Relaxed structures from a DFT study of interstitial O near the interface of SiO2 on Si3N4

They can include metastable forms and reference structures, such as a clean host or a free molecule. Learned potentials proposed many of the starting structures, and made any amorphous part.

A periodic cell (H11N81O76Si97, charge -1, net moment 1 μB), relaxed in r2SCAN:
265
Lattice="11.3 0 0 0 11.3 0 0.0291 0.0511 25.4063" pbc="T T T"
O 6.289 10.138 0.132
Si 6.865 8.622 0.243
N 1.783 6.466 0.313
Si 3.199 9.724 0.302
O 10.497 10.588 0.309
O 8.974 5.912 0.366
N 10.704 7.861 0.416
Si 9.617 2.24 0.657
O 4.975 5.929 0.78
N 4.175 8.363 0.81
O 11.067 2.936 0.912
N 1.657 9.265 0.857
Si 1.135 2.002 1.038
Si 6.105 4.805 1.064
N 3.758 11.139 1.08
N 8.281 3.087 1.24
Si 3.465 3.815 1.284
Si 5.489 10.904 1.273
Si 9.997 6.616 1.406
N 6.243 1.037 1.586
O 2.55 2.519 1.632
N 5.073 3.51 1.694
N 9.243 0.861 1.806
N 6.626 7.963 1.827
Si 1.517 6.121 1.931
Si 10.604 11.119 1.874
Si 7.752 1.591 2.038
N 11.195 5.499 1.97
N 0.659 0.874 2.202
N 2.696 4.94 2.291
N 7.096 5.28 2.409
Si 5.024 8.408 2.37
Si 1.29 9.182 2.556
Si 5.497 2.153 2.699
Si 8.024 3.886 2.752
N 10.966 9.758 2.837
N 5.193 10.049 2.792
N 9.147 7.094 2.906
H 10.252 9.045 2.95
Si 3.739 11.008 2.877
Si 7.392 6.918 2.952
N 1.474 7.53 3.035
N 7.059 2.548 3.368
Si 10.97 4.606 3.423
H 3.635 6.862 3.466
N 2.365 10.169 3.497
N 4.289 1.255 3.608
N 0.865 3.408 3.71
N 9.475 3.839 3.676
N 4.41 7.471 3.681
Si 0.688 1.678 3.824
Si 2.376 4.218 3.81
H 9.684 1.772 4.061
N 10.45 1.239 4.441
N 11.171 5.986 4.613
Si 9.662 6.703 4.555
N 6.833 7.347 4.582
N 2.433 5.652 4.675
Si 1.359 6.904 4.682
N 1.939 1.119 4.893
N 3.433 3.5 4.946
Si 3.51 1.838 5.091
N 8.46 5.525 5.141
Si 1.876 10.687 5.096
H 7.341 2.461 5.171
Si 5.247 7.189 5.158
Si 9.019 3.961 5.395
N 0.315 10.353 5.675
Si 10.274 0.266 5.783
N 8.018 2.683 5.909
Si 3.317 4.965 5.912
Si 7.785 6.812 5.94
N 9.262 7.756 5.868
N 4.872 5.642 6.008
N 1.887 7.691 6.145
H 10.962 4.799 6.222
N 3.082 10.126 6.206
N 8.901 10.654 6.277
H 5.547 10.645 6.417
N 10.267 4.113 6.495
N 5.072 8.258 6.543
N 4.177 1.51 6.654
Si 3.367 8.511 6.776
Si 9.27 9.06 6.925
Si 4.276 11.11 6.959
N 10.747 0.81 7.302
N 2.273 5.14 7.297
N 6.991 6.53 7.411
Si 0.336 10.583 7.39
Si 7.457 2.46 7.515
Si 5.771 5.253 7.451
N 6.059 3.528 7.64
Si 1.838 6.78 7.66
N 7.675 9.143 7.757
Si 7.957 10.884 7.757
N 6.764 0.855 7.894
Si 6.311 8.116 7.876
N 10.712 9.275 8.005
Si 4.687 2.514 8.072
Si 10.287 3.702 8.117
N 1.624 0.125 8.151
N 0.622 3.086 8.21
N 3.159 7.667 8.296
Si 0.548 1.432 8.412
N 8.939 2.667 8.413
Si 1.982 4.017 8.552
N 4.195 10.817 8.686
N 3.27 3.036 8.83
N 0.553 6.957 8.769
N 4.869 5.532 8.863
Si 5.638 0.35 9.233
N 8.847 11.18 9.187
Si 0.208 8.55 9.343
N 10.244 4.811 9.403
Si 4.261 7.007 9.475
N 5.587 8.136 9.472
Si 2.579 10.911 9.457
Si 9.404 1.468 9.564
H 5.202 4.945 9.621
N 5.092 1.843 9.706
H 9.338 5.056 9.779
N 1.645 9.495 9.914
N 11.087 1.236 9.962
N 1.725 4.817 10.036
Si 0.272 5.722 9.96
N 6.452 10.642 10.279
Si 3.552 2.29 10.401
N 2.403 0.966 10.656
Si 8.009 11.245 10.678
N 8.425 1.668 10.934
Si 5.867 9.132 10.863
N 10.902 8.501 10.996
N 3.791 6.508 11.072
Si 2.814 5.039 11.347
Si 0.641 0.824 11.384
N 0.054 6.35 11.486
Si 1.167 9.139 11.537
H 8.829 6.697 11.601
N 3.632 3.505 11.667
O 7.063 8.723 11.882
N 4.473 9.157 11.928
Si 10.025 7.356 12.165
N 8.729 10.865 12.177
N 0.947 10.636 12.302
Si 9.081 1.248 12.448
Si 3.721 7.651 12.388
N 2.02 8.013 12.509
N 10.807 1.61 12.58
O 2.062 5.342 12.751
O 5.569 4.803 12.957
Si 7.676 9.807 13.008
N 6.188 11.03 13
Si 4.521 3.552 13.196
Si 1.084 6.63 13.153
N 9.168 8.581 13.245
Si 4.686 10.273 13.29
O 5.419 2.246 13.42
O 3.311 11.152 13.463
O 8.049 1.721 13.63
O 10.812 6.915 13.606
H 9.907 9.206 13.565
Si 1.774 10.715 13.811
Si 6.524 1.161 13.858
N 4.599 7.093 13.87
Si 5.95 5.993 13.993
O 7.391 6.818 14.049
Si 0.132 1.849 14.132
O 1.178 3.067 14.237
O 0.955 0.539 14.617
O 3.619 3.705 14.583
Si 8.316 8.052 14.658
O 1.591 6.741 14.764
O 1.699 9.429 14.767
N 7.55 9.57 14.772
N 4.878 9.634 14.899
O 10.242 2.098 15.179
Si 4.628 8.027 15.348
O 6.35 0.682 15.426
Si 2.283 3.27 15.413
O 6.134 5.145 15.384
Si 1.814 8.054 15.628
Si 6.267 10.349 15.631
O 9.189 7.844 15.995
O 2.489 1.846 16.23
O 5.848 7.48 16.328
O 3.307 7.908 16.255
O 1.599 4.307 16.507
Si 6.431 6.005 16.722
Si 10.24 2.012 16.78
O 10.64 5.868 16.791
O 0.888 8.285 16.937
O 8.757 1.56 17.182
Si 9.405 6.811 17.209
O 6.127 10.108 17.248
O 0.115 1.037 17.293
O 7.962 6.046 17.266
Si 1.721 0.95 17.389
Si 0.258 4.675 17.374
O 10.536 3.433 17.455
O 1.991 10.64 17.569
O 5.585 5.27 17.855
Si 1.236 9.308 18.143
O 4.721 2.888 18.363
Si 8.001 1.834 18.57
O 7.327 3.31 18.627
Si 5.827 10.858 18.642
O 2.28 1.693 18.729
O 9.716 7.506 18.664
O 4.377 0.255 18.79
O 6.839 0.781 18.791
Si 5.854 3.98 18.769
O 11.092 9.749 18.754
O 0.59 5.071 18.899
Si 3.847 1.748 19.12
O 2.091 8.462 19.263
Si 9.989 8.855 19.536
O 9.095 1.525 19.717
O 8.557 9.57 19.763
O 6.027 9.888 19.938
O 5.741 4.608 20.25
O 3.823 6.555 20.209
Si 0.725 4.982 20.497
Si 2.503 7.478 20.491
O 3.957 2.193 20.67
O 1.826 3.827 20.756
Si 7.372 9.858 20.845
O 1.299 6.453 20.928
Si 4.825 5.626 21.105
O 10.602 8.75 21.052
Si 8.983 1.003 21.242
O 10.635 4.561 21.288
Si 3.132 3.276 21.527
O 7.687 11.333 21.495
O 10.257 0.08 21.615
O 2.908 8.434 21.749
O 8.941 2.417 22.043
O 3.964 4.584 22.013
O 5.776 6.567 21.984
O 7.268 8.729 22.01
Si 10.843 9.964 22.126
O 1.126 10.262 22.353
Si 10.029 3.56 22.453
O 2.66 2.453 22.813
Si 6.808 7.422 22.872
O 11.27 2.674 22.972
Si 2.188 9.202 22.959
O 8.088 6.496 23.269
O 10.126 9.466 23.485
Si 1.39 2.922 23.662
O 9.328 4.335 23.699
O 1.427 4.606 23.735
O 1.255 8.147 23.774
O 3.665 6.554 23.987
O 3.216 9.825 24.059
Si 8.317 5.371 24.429
N 6.105 7.788 24.392
Si 2.529 5.499 24.547
H 9.534 1.793 24.695
O 1.472 1.851 24.882
O 6.897 4.777 24.997
O 3.355 4.231 25.142
Si 4.689 7.172 25.121
Si 9.954 9.268 25.073
O 8.434 8.893 25.342
Si 1.059 7.985 25.364

A periodic cell (H11N81O76Si97, charge -2), relaxed in r2SCAN:
265
Lattice="11.3 0 0 0 11.3 0 0.0291 0.0511 25.4063" pbc="T T T"
O 6.289 10.146 0.127
Si 6.862 8.628 0.237
N 1.783 6.473 0.326
Si 3.198 9.728 0.3
O 10.492 10.592 0.305
O 8.979 5.912 0.358
N 10.702 7.864 0.409
Si 9.614 2.248 0.663
O 4.978 5.933 0.776
N 4.174 8.368 0.806
O 11.066 2.945 0.911
N 1.655 9.268 0.858
Si 1.133 2.009 1.041
Si 6.107 4.808 1.066
N 3.758 11.145 1.072
N 8.283 3.098 1.25
Si 3.461 3.824 1.295
Si 5.489 10.913 1.269
Si 9.996 6.619 1.405
N 6.244 1.045 1.584
O 2.547 2.526 1.63
N 5.071 3.516 1.696
N 9.239 0.866 1.801
N 6.624 7.969 1.819
Si 1.514 6.13 1.947
Si 10.602 11.125 1.874
Si 7.752 1.6 2.045
N 11.193 5.503 1.973
N 0.656 0.879 2.199
N 2.694 4.948 2.303
N 7.098 5.286 2.407
Si 5.023 8.415 2.37
Si 1.29 9.188 2.562
Si 5.496 2.16 2.701
Si 8.025 3.895 2.768
N 10.964 9.763 2.831
N 5.193 10.058 2.785
N 9.144 7.106 2.893
Si 3.737 11.018 2.875
Si 7.389 6.926 2.951
H 10.25 9.053 2.957
N 1.469 7.538 3.05
N 7.056 2.554 3.372
Si 10.97 4.611 3.431
H 3.616 6.888 3.466
N 2.366 10.179 3.491
N 4.286 1.266 3.602
N 0.865 3.413 3.711
N 9.478 3.841 3.689
N 4.406 7.478 3.674
Si 0.689 1.682 3.829
Si 2.373 4.23 3.828
H 9.695 1.812 4.101
N 10.451 1.24 4.439
Si 9.656 6.712 4.544
N 11.163 5.99 4.609
N 6.824 7.366 4.57
N 2.424 5.663 4.69
Si 1.347 6.912 4.713
N 1.944 1.122 4.886
N 3.425 3.51 4.961
Si 3.51 1.847 5.096
N 8.442 5.539 5.109
Si 1.88 10.691 5.101
H 7.362 2.47 5.178
Si 5.24 7.196 5.159
Si 9.023 3.989 5.417
N 0.32 10.359 5.67
Si 10.282 0.267 5.788
N 9.261 7.765 5.85
N 8.039 2.693 5.912
Si 3.305 4.98 5.938
Si 7.783 6.829 5.925
N 4.871 5.644 5.996
N 1.854 7.689 6.184
N 3.084 10.118 6.197
H 10.918 4.891 6.282
N 8.911 10.652 6.269
H 5.549 10.649 6.39
N 10.235 4.193 6.547
N 5.062 8.26 6.539
N 4.185 1.507 6.642
Si 3.352 8.502 6.791
Si 9.286 9.061 6.925
Si 4.282 11.105 6.949
N 10.749 0.809 7.304
N 2.268 5.152 7.318
Si 5.782 5.253 7.433
N 6.993 6.538 7.39
Si 0.343 10.578 7.397
Si 7.471 2.462 7.519
N 6.068 3.527 7.619
Si 1.809 6.78 7.732
N 7.681 9.145 7.741
Si 7.969 10.886 7.752
N 6.776 0.855 7.874
Si 6.316 8.122 7.868
N 10.728 9.252 7.986
N 1.636 0.14 8.132
Si 4.69 2.52 8.062
N 0.622 3.098 8.201
Si 10.287 3.736 8.164
N 3.161 7.665 8.304
Si 0.555 1.444 8.407
N 8.948 2.672 8.42
Si 1.978 4.029 8.579
N 4.204 10.818 8.668
N 3.275 3.041 8.818
N 4.887 5.534 8.84
N 0.56 6.929 8.887
Si 5.644 0.35 9.215
N 8.852 11.183 9.183
Si 0.189 8.547 9.378
Si 2.578 10.909 9.448
N 10.248 4.807 9.468
Si 4.284 7.009 9.463
N 5.596 8.149 9.453
Si 9.415 1.468 9.567
H 5.223 4.952 9.6
N 5.103 1.846 9.682
N 1.658 9.512 9.898
N 11.098 1.239 9.958
H 9.383 4.875 9.986
N 1.757 4.803 10.072
Si 0.267 5.679 10.15
N 6.454 10.65 10.269
Si 3.563 2.288 10.389
N 2.415 0.971 10.64
Si 8.011 11.245 10.677
N 8.433 1.671 10.933
Si 5.861 9.142 10.854
N 3.866 6.498 11.049
N 10.889 8.586 10.976
Si 2.882 5.036 11.348
Si 0.651 0.814 11.381
H 8.887 6.805 11.537
Si 1.151 9.141 11.523
N 3.676 3.484 11.658
N 11.298 6.096 11.718
O 7.044 8.721 11.869
N 4.474 9.167 11.916
Si 10.119 7.417 12.114
N 8.707 10.872 12.179
N 0.968 10.646 12.298
Si 9.079 1.241 12.45
Si 3.729 7.644 12.358
N 2.052 8.001 12.443
N 10.806 1.593 12.582
O 2.236 5.389 12.773
O 5.577 4.791 12.964
Si 7.67 9.788 13.005
N 6.179 11.024 13.008
Si 1.086 6.613 13.077
Si 4.53 3.54 13.198
N 9.096 8.601 13.224
Si 4.674 10.27 13.285
O 5.434 2.243 13.439
O 3.308 11.162 13.473
O 8.054 1.712 13.643
O 10.992 7.397 13.565
H 9.848 9.198 13.561
Si 1.773 10.695 13.807
Si 6.527 1.147 13.868
N 4.614 7.101 13.854
Si 5.942 5.989 13.992
Si 0.138 1.823 14.127
O 7.388 6.789 14.07
O 1.194 3.036 14.217
O 0.942 0.506 14.633
O 3.631 3.679 14.594
Si 8.3 8.047 14.641
O 1.581 6.649 14.74
O 1.721 9.393 14.742
N 7.518 9.556 14.785
N 4.846 9.634 14.906
O 10.26 2.106 15.186
Si 4.603 8.02 15.334
O 6.344 0.672 15.439
Si 2.285 3.252 15.4
O 6.099 5.143 15.395
Si 1.781 7.99 15.567
Si 6.242 10.336 15.628
O 9.183 7.825 15.978
O 2.487 1.83 16.23
O 3.273 7.864 16.223
O 5.815 7.482 16.34
O 1.58 4.273 16.503
Si 6.404 6.011 16.719
Si 10.242 1.998 16.781
O 10.612 5.836 16.786
O 0.872 8.254 16.899
O 8.755 1.545 17.176
Si 9.385 6.798 17.192
O 0.108 1.016 17.3
O 7.937 6.047 17.27
O 6.105 10.098 17.253
Si 1.716 0.927 17.374
Si 0.245 4.655 17.365
O 10.53 3.409 17.484
O 1.99 10.617 17.55
O 5.572 5.269 17.866
Si 1.234 9.275 18.096
O 4.71 2.88 18.368
Si 7.994 1.824 18.558
O 7.317 3.299 18.62
Si 5.819 10.849 18.64
O 2.269 1.667 18.725
O 9.705 7.49 18.655
O 11.097 9.722 18.73
O 4.372 0.245 18.808
O 6.835 0.77 18.795
Si 5.846 3.973 18.764
O 0.588 5.069 18.888
Si 3.833 1.737 19.118
O 2.087 8.438 19.235
Si 9.991 8.841 19.516
O 9.088 1.522 19.71
O 8.562 9.565 19.755
O 6.027 9.88 19.941
O 3.822 6.549 20.203
O 5.74 4.594 20.253
Si 0.718 4.979 20.483
Si 2.498 7.471 20.472
O 3.94 2.186 20.671
O 1.814 3.822 20.755
Si 7.377 9.85 20.836
O 1.296 6.446 20.921
O 10.602 8.746 21.039
Si 4.823 5.62 21.098
Si 8.985 0.998 21.233
O 10.628 4.559 21.28
Si 3.123 3.276 21.524
O 7.693 11.323 21.494
O 10.261 0.078 21.605
O 2.897 8.428 21.735
O 8.944 2.409 22.039
O 3.956 4.583 22.008
O 5.772 6.562 21.981
O 7.272 8.722 22.003
Si 10.843 9.958 22.114
O 1.125 10.255 22.348
Si 10.026 3.558 22.445
O 2.657 2.461 22.818
Si 6.804 7.419 22.867
O 11.27 2.68 22.97
Si 2.186 9.193 22.952
O 8.082 6.493 23.266
O 10.128 9.466 23.477
Si 1.386 2.93 23.667
O 9.321 4.333 23.69
O 1.422 4.614 23.744
O 1.256 8.142 23.775
O 3.659 6.557 23.99
O 3.212 9.82 24.053
Si 8.315 5.37 24.427
N 6.101 7.793 24.385
Si 2.524 5.506 24.558
H 9.527 1.809 24.699
O 1.467 1.857 24.883
O 6.897 4.775 24.996
Si 4.687 7.176 25.12
Si 9.952 9.271 25.067
O 3.35 4.239 25.151
O 8.43 8.895 25.326
Si 1.058 7.988 25.368

A periodic cell (H11N81O76Si97, charge -1, net moment 1 μB), relaxed in r2SCAN:
265
Lattice="11.3 0 0 0 11.3 0 0.0291 0.0511 25.4063" pbc="T T T"
O 6.303 10.158 0.129
Si 6.873 8.637 0.228
N 1.798 6.484 0.335
Si 3.216 9.739 0.292
O 10.504 10.601 0.304
O 9.019 5.893 0.354
N 10.718 7.877 0.409
Si 9.629 2.268 0.67
O 5 5.939 0.773
N 4.19 8.377 0.803
O 11.079 2.966 0.924
N 1.675 9.28 0.86
Si 1.149 2.035 1.045
Si 6.13 4.816 1.067
N 3.773 11.159 1.074
N 8.3 3.114 1.273
Si 3.477 3.847 1.319
Si 5.506 10.928 1.272
Si 10.012 6.63 1.401
N 6.262 1.057 1.604
O 2.555 2.554 1.659
N 5.089 3.531 1.712
N 9.257 0.881 1.804
N 6.631 7.982 1.819
Si 10.618 11.141 1.868
N 11.21 5.526 1.996
Si 1.532 6.15 1.958
Si 7.772 1.613 2.061
N 0.671 0.901 2.204
N 2.719 4.979 2.334
N 7.111 5.302 2.417
Si 5.032 8.43 2.367
Si 1.306 9.209 2.563
Si 5.516 2.176 2.717
Si 8.037 3.912 2.785
N 10.981 9.784 2.837
N 5.204 10.072 2.79
N 9.151 7.126 2.894
H 10.269 9.067 2.935
Si 3.753 11.038 2.879
Si 7.394 6.944 2.951
N 1.481 7.561 3.067
N 7.076 2.566 3.396
Si 10.978 4.64 3.452
H 3.619 6.913 3.473
N 2.38 10.201 3.504
N 4.304 1.286 3.627
N 0.874 3.445 3.735
N 9.485 3.871 3.723
N 4.407 7.504 3.685
Si 0.7 1.711 3.826
Si 2.382 4.262 3.852
H 9.713 1.875 4.093
N 10.454 1.285 4.437
Si 9.655 6.746 4.545
N 11.16 6.022 4.636
N 6.823 7.399 4.58
N 2.413 5.688 4.733
Si 1.344 6.943 4.725
N 1.955 1.159 4.894
N 3.432 3.545 4.993
Si 3.52 1.882 5.111
N 8.438 5.578 5.121
Si 1.888 10.731 5.1
H 7.381 2.483 5.211
Si 5.239 7.232 5.167
Si 9.017 4.032 5.443
N 0.323 10.421 5.672
Si 10.274 0.321 5.783
Si 7.782 6.868 5.933
N 9.262 7.804 5.859
N 8.042 2.731 5.955
Si 3.301 5.01 5.971
N 4.861 5.689 6.031
N 1.852 7.724 6.209
N 3.072 10.168 6.237
H 10.885 4.957 6.33
N 8.91 10.698 6.288
H 5.543 10.704 6.425
N 10.194 4.27 6.609
N 5.063 8.3 6.561
N 4.168 1.563 6.689
Si 3.352 8.549 6.805
Si 9.293 9.104 6.922
Si 4.274 11.161 6.983
N 10.734 0.876 7.302
N 2.271 5.195 7.379
N 6.997 6.579 7.409
Si 0.358 10.665 7.386
Si 5.783 5.299 7.455
Si 7.459 2.51 7.556
N 6.056 3.572 7.656
Si 1.817 6.82 7.749
N 7.692 9.183 7.771
Si 7.979 10.923 7.777
N 6.788 0.895 7.924
Si 6.321 8.16 7.881
N 10.763 9.314 7.971
N 1.631 0.246 8.144
Si 4.667 2.582 8.105
Si 10.252 3.806 8.217
N 0.59 3.18 8.25
N 3.157 7.717 8.329
Si 0.518 1.521 8.415
N 8.92 2.735 8.497
Si 1.948 4.088 8.648
N 4.209 10.885 8.708
N 3.271 3.134 8.899
N 4.895 5.58 8.87
N 0.583 6.983 8.95
N 8.867 11.204 9.216
Si 5.656 0.408 9.256
Si 0.261 8.642 9.33
N 10.197 4.902 9.524
Si 4.269 7.044 9.473
N 5.596 8.177 9.489
Si 2.583 11.028 9.457
Si 9.388 1.509 9.62
H 5.226 4.995 9.629
N 5.1 1.902 9.726
N 1.693 9.604 9.88
N 11.072 1.316 9.967
H 9.36 4.848 10.087
N 1.669 4.835 10.181
Si 0.212 5.762 10.2
N 6.456 10.686 10.316
Si 3.572 2.353 10.452
N 2.408 1.059 10.677
Si 8.041 11.224 10.714
N 10.94 8.701 10.92
Si 5.851 9.181 10.869
N 8.412 1.624 11.007
N 3.794 6.521 11.057
H 8.789 7.188 11.052
Si 0.606 0.969 11.416
Si 2.851 5.059 11.407
Si 1.169 9.312 11.5
N 3.68 3.543 11.743
N 11.101 6.233 11.809
Si 9.998 7.573 11.798
O 7.032 8.782 11.944
N 4.468 9.201 11.954
N 0.867 10.783 12.268
N 8.684 10.812 12.268
Si 3.761 7.644 12.358
Si 9.091 1.243 12.528
N 2.184 8.313 12.485
N 10.754 1.782 12.562
O 2.128 5.445 12.81
O 5.692 4.758 12.921
Si 7.42 9.971 13.03
N 6.043 11.075 13.082
Si 4.584 3.59 13.279
Si 0.546 5.622 13.267
N 9.642 8.201 13.345
Si 4.525 10.278 13.376
O 5.421 2.253 13.568
H 10.31 8.917 13.621
O 3.127 11.063 13.629
O 8.042 1.661 13.729
O 11.103 4.265 13.671
N 4.692 7.049 13.747
Si 6.066 5.993 13.9
O 7.497 6.795 13.865
Si 1.479 10.885 13.88
Si 6.504 1.158 13.989
Si 0.101 2.514 13.996
O 1.697 2.875 14.051
O 0.659 6.784 14.457
Si 8.447 7.967 14.529
O 0.719 0.77 14.578
O 3.809 3.829 14.739
O 1.128 9.484 14.663
N 7.575 9.452 14.673
N 4.836 9.548 14.932
Si 4.454 7.92 15.224
O 10.392 2.514 15.274
O 6.276 5.214 15.317
Si 1.355 8.005 15.289
Si 2.448 3.194 15.429
O 6.378 0.537 15.507
O 2.914 7.689 15.597
Si 6.281 10.186 15.637
O 9.151 7.729 15.967
O 2.61 1.784 16.273
O 1.531 4.222 16.399
O 5.482 7.37 16.384
Si 6.3 5.992 16.723
Si 10.352 2.021 16.788
O 10.457 5.669 16.847
O 0.794 8.145 16.822
O 8.842 1.549 17.1
O 0.154 0.928 17.212
Si 9.31 6.742 17.237
O 6.193 9.914 17.245
Si 1.755 0.824 17.322
Si 0.253 4.595 17.395
O 7.781 6.164 17.378
O 2.012 10.493 17.418
O 10.689 3.283 17.742
O 5.464 5.077 17.721
Si 1.234 9.173 18.005
O 4.706 2.753 18.384
Si 8.038 1.765 18.472
O 7.311 3.219 18.542
O 6.903 0.67 18.649
Si 5.886 10.748 18.6
O 2.281 1.479 18.729
Si 5.833 3.871 18.711
O 9.712 7.457 18.661
O 11.133 9.656 18.687
O 4.43 0.128 18.762
O 0.713 5.149 18.844
Si 3.842 1.596 19.122
O 2.112 8.34 19.133
Si 10.029 8.811 19.514
O 9.095 1.475 19.658
O 8.611 9.548 19.759
O 6.082 9.824 19.926
O 5.786 4.6 20.156
O 3.873 6.549 20.187
Si 0.78 4.968 20.447
Si 2.531 7.452 20.438
O 3.932 2.069 20.67
O 1.86 3.786 20.697
Si 7.421 9.828 20.836
O 1.356 6.421 20.932
O 10.656 8.737 21.03
Si 4.874 5.591 21.053
Si 9.007 0.988 21.192
O 10.681 4.545 21.23
Si 3.153 3.222 21.486
O 7.712 11.316 21.468
O 10.28 0.067 21.578
O 2.894 8.452 21.683
O 4.02 4.523 21.936
O 8.983 2.411 21.979
O 5.818 6.516 21.967
O 7.302 8.707 22.004
Si 10.868 9.958 22.106
Si 10.059 3.559 22.404
O 1.144 10.267 22.359
O 2.677 2.467 22.812
Si 6.824 7.403 22.861
Si 2.207 9.194 22.934
O 11.294 2.688 22.96
O 8.111 6.5 23.277
O 10.145 9.47 23.47
O 9.338 4.332 23.648
Si 1.409 2.944 23.657
O 1.448 4.627 23.732
O 1.286 8.141 23.77
O 3.676 6.555 23.986
O 3.235 9.815 24.044
Si 8.348 5.362 24.418
N 6.113 7.797 24.375
Si 2.536 5.515 24.563
H 9.538 1.838 24.703
O 1.49 1.889 24.89
O 6.927 4.777 25.002
Si 4.703 7.181 25.115
Si 9.964 9.281 25.06
O 3.353 4.253 25.175
O 8.444 8.899 25.328
Si 1.075 8 25.364
